Relaxed structures from a DFT study of acetic acid adsorbed on a free monolayer of MoS2

They can include metastable forms and reference structures, such as a clean host or a free molecule. Learned potentials proposed many of the starting structures, and made any amorphous part.

A slab (2 C, 4 H, 16 Mo, 2 O and 32 S atoms), relaxed in r2SCAN+rVV10 with the first atom held:
56
Lattice="12.6927 0 0 -6.3464 10.9922 0 0 0 24" pbc="T T F"
S 1.587 0.916 5
S 4.76 0.915 4.999
S 7.933 0.914 4.997
S 11.107 0.917 4.994
S 0.001 3.662 5
S 3.173 3.662 5
S 6.347 3.662 4.998
S 9.521 3.664 4.997
S -1.585 6.41 4.998
S 1.587 6.41 5
S 4.758 6.409 4.996
S 7.936 6.409 4.995
S -3.171 9.158 4.996
S 0.001 9.158 4.998
S 3.173 9.159 4.997
S 6.348 9.16 4.993
Mo 9.521 1.831 6.55
Mo 6.347 7.325 6.547
Mo 4.759 10.078 6.55
Mo -0.002 1.83 6.555
Mo 3.175 1.831 6.555
Mo 6.347 1.83 6.554
Mo -1.586 4.579 6.554
Mo 1.587 4.578 6.555
Mo 4.761 4.579 6.554
Mo 7.934 4.579 6.553
Mo -3.172 7.327 6.552
Mo 0.001 7.327 6.555
Mo 3.174 7.328 6.553
Mo -4.757 10.073 6.551
Mo -1.585 10.074 6.553
Mo 1.588 10.075 6.554
S 1.586 0.913 8.109
S 4.761 0.913 8.11
S 7.936 0.915 8.108
S 11.102 0.915 8.107
S -0.001 3.662 8.111
S 3.174 3.663 8.11
S 6.348 3.663 8.109
S 9.52 3.661 8.108
S -1.587 6.411 8.109
S 1.588 6.412 8.11
S 4.763 6.412 8.108
S 7.933 6.412 8.107
S -3.172 9.158 8.108
S 0.001 9.159 8.109
S 3.177 9.161 8.11
S 6.346 9.156 8.095
H -4.624 10.897 10.848
H 6.576 7.782 10.975
O 5.801 10.835 11.007
O -4.817 9.989 11.129
C 6.529 9.898 11.223
H 5.018 8.443 11.556
C 6.099 8.521 11.62
H 6.426 8.318 12.642

A slab (2 C, 4 H, 16 Mo, 2 O and 32 S atoms), relaxed in r2SCAN+rVV10 with the first atom held:
56
Lattice="12.6927 0 0 -6.3464 10.9922 0 0 0 24" pbc="T T F"
S 1.587 0.916 5
S 4.763 0.915 4.996
S 7.936 0.915 4.999
S 11.109 0.916 5.001
S 0.001 3.663 4.995
S 3.175 3.663 4.995
S 6.351 3.663 4.996
S 9.521 3.663 4.998
S -1.584 6.413 4.998
S 1.588 6.412 4.998
S 4.762 6.415 4.997
S 7.936 6.412 4.999
S -3.171 9.16 4.999
S 0.004 9.159 4.999
S 3.176 9.16 5
S 6.348 9.161 5
Mo 4.764 4.58 6.548
Mo 0.001 1.835 6.556
Mo 3.178 1.831 6.552
Mo 6.349 1.831 6.553
Mo 9.522 1.832 6.555
Mo -1.584 4.579 6.551
Mo 1.586 4.579 6.552
Mo 7.936 4.58 6.553
Mo -3.17 7.328 6.554
Mo 0.003 7.327 6.555
Mo 3.175 7.327 6.554
Mo 6.349 7.328 6.554
Mo -4.757 10.075 6.554
Mo -1.583 10.076 6.553
Mo 1.589 10.076 6.555
Mo 4.762 10.076 6.556
S 1.59 0.917 8.11
S 4.764 0.915 8.108
S 7.935 0.916 8.11
S 11.108 0.917 8.112
S -0.001 3.667 8.109
S 3.178 3.666 8.098
S 6.347 3.664 8.108
S 9.523 3.665 8.109
S -1.584 6.41 8.109
S 1.589 6.409 8.111
S 4.762 6.409 8.108
S 7.936 6.411 8.109
S -3.17 9.16 8.11
S 0.002 9.159 8.11
S 3.175 9.159 8.111
S 6.349 9.16 8.11
H 2.553 1.305 10.787
O 1.466 3.294 10.998
H 4.436 4.221 11.014
O 3.23 1.913 11.125
C 2.633 3.12 11.248
C 3.599 4.162 11.713
H 3.096 5.122 11.782
H 4.011 3.879 12.683

A slab (2 C, 4 H, 16 Mo, 2 O and 32 S atoms), relaxed in r2SCAN+rVV10 with the first atom held:
56
Lattice="12.6927 0 0 -6.3464 10.9922 0 0 0 24" pbc="T T F"
S 1.587 0.916 5
S 4.762 0.914 5.002
S 7.934 0.912 5.004
S 11.107 0.913 5.003
S 0.002 3.661 5.002
S 3.174 3.662 5.001
S 6.347 3.661 5.003
S 9.519 3.66 5.002
S -1.585 6.41 5.002
S 1.588 6.409 5.004
S 4.76 6.409 5.003
S 7.933 6.408 5.002
S -3.17 9.156 5
S 0.002 9.157 5.004
S 3.174 9.157 5.004
S 6.344 9.156 5
Mo 0 1.829 6.558
Mo 3.175 1.831 6.557
Mo 6.347 1.829 6.559
Mo 9.52 1.829 6.558
Mo -1.586 4.577 6.555
Mo 1.589 4.576 6.559
Mo 4.759 4.576 6.558
Mo 7.933 4.577 6.558
Mo -3.172 7.325 6.557
Mo 0.001 7.325 6.559
Mo 3.174 7.325 6.56
Mo 6.347 7.325 6.558
Mo -4.759 10.072 6.551
Mo -1.585 10.074 6.557
Mo 1.588 10.073 6.56
Mo 4.761 10.073 6.559
S 1.591 0.908 8.105
S 4.76 0.914 8.114
S 7.934 0.913 8.115
S 11.107 0.913 8.114
S -0.001 3.664 8.11
S 3.175 3.661 8.116
S 6.346 3.662 8.114
S 9.521 3.662 8.113
S -1.586 6.408 8.113
S 1.588 6.408 8.115
S 4.761 6.408 8.114
S 7.934 6.409 8.113
S -3.174 9.158 8.111
S 0 9.157 8.114
S 3.175 9.157 8.115
S 6.349 9.158 8.112
H 11.069 2.493 10.843
H 1.125 0.357 11.005
O 1.483 2.601 10.954
C 0.428 2.081 11.224
O 0.27 0.738 11.256
H -0.691 3.865 11.503
C -0.847 2.791 11.55
H -1.189 2.5 12.544

A slab (2 C, 4 H, 16 Mo, 2 O and 32 S atoms), relaxed in r2SCAN+rVV10 with the first atom held:
56
Lattice="12.6927 0 0 -6.3464 10.9922 0 0 0 24" pbc="T T F"
S 1.587 0.916 5
S 4.76 0.915 4.999
S 7.933 0.914 5.001
S 11.104 0.915 5
S 0 3.665 5.001
S 3.173 3.663 5.002
S 6.345 3.665 5.001
S 9.519 3.663 5.002
S -1.586 6.411 5.002
S 1.586 6.411 5.003
S 4.758 6.411 5.002
S 7.932 6.411 5.001
S -3.173 9.16 5.003
S -0.001 9.16 5.003
S 3.172 9.159 5.002
S 6.345 9.159 4.999
Mo -0.002 1.832 6.553
Mo 3.176 1.831 6.556
Mo 6.346 1.831 6.554
Mo 9.519 1.831 6.557
Mo -1.587 4.579 6.558
Mo 1.587 4.579 6.558
Mo 4.759 4.579 6.558
Mo 7.932 4.579 6.557
Mo -3.174 7.326 6.556
Mo -0.001 7.328 6.559
Mo 3.173 7.327 6.558
Mo 6.345 7.328 6.556
Mo -4.762 10.075 6.556
Mo -1.586 10.078 6.559
Mo 1.586 10.075 6.558
Mo 4.759 10.075 6.556
S 1.584 0.917 8.103
S 4.763 0.918 8.112
S 7.931 0.916 8.112
S 11.107 0.915 8.111
S 0 3.661 8.113
S 3.174 3.661 8.114
S 6.346 3.662 8.112
S 9.519 3.663 8.112
S -1.588 6.412 8.113
S 1.586 6.411 8.114
S 4.76 6.411 8.113
S 7.932 6.412 8.112
S -3.174 9.159 8.111
S 0 9.161 8.114
S 3.173 9.16 8.113
S 6.344 9.159 8.111
H -4.053 9.342 10.82
O 3.339 0.362 10.984
H 0.278 1.143 11.061
O -4.748 9.946 11.126
C 2.172 0.174 11.225
H 1.629 2.197 11.576
C 1.185 1.21 11.663
H 0.902 1.022 12.7

A slab (16 Mo and 32 S atoms), relaxed in r2SCAN+rVV10 with the first atom held:
48
Lattice="12.6927 0 0 -6.3464 10.9922 0 0 0 20" pbc="T T F"
S 1.587 0.916 5
S 4.76 0.916 5
S 7.934 0.916 5
S 11.107 0.916 5
S 0 3.664 5
S 3.174 3.664 5
S 6.347 3.664 5
S 9.52 3.664 5
S -1.586 6.412 5
S 1.587 6.412 5
S 4.761 6.412 5
S 7.934 6.412 5
S -3.173 9.16 5
S 0.001 9.16 5
S 3.174 9.16 5
S 6.347 9.16 5
Mo 0.001 1.832 6.556
Mo 3.174 1.832 6.556
Mo 6.347 1.832 6.556
Mo 9.52 1.832 6.556
Mo -1.586 4.58 6.556
Mo 1.587 4.58 6.556
Mo 4.761 4.58 6.556
Mo 7.934 4.58 6.556
Mo -3.173 7.328 6.556
Mo 0.001 7.328 6.556
Mo 3.174 7.328 6.556
Mo 6.347 7.328 6.556
Mo -4.759 10.076 6.556
Mo -1.586 10.076 6.556
Mo 1.587 10.076 6.556
Mo 4.76 10.076 6.556
S 1.587 0.916 8.111
S 4.76 0.916 8.111
S 7.934 0.916 8.111
S 11.107 0.916 8.111
S 0 3.664 8.111
S 3.174 3.664 8.111
S 6.347 3.664 8.111
S 9.52 3.664 8.111
S -1.586 6.412 8.111
S 1.587 6.412 8.111
S 4.761 6.412 8.111
S 7.934 6.412 8.111
S -3.173 9.16 8.111
S 0.001 9.16 8.111
S 3.174 9.16 8.111
S 6.347 9.16 8.111
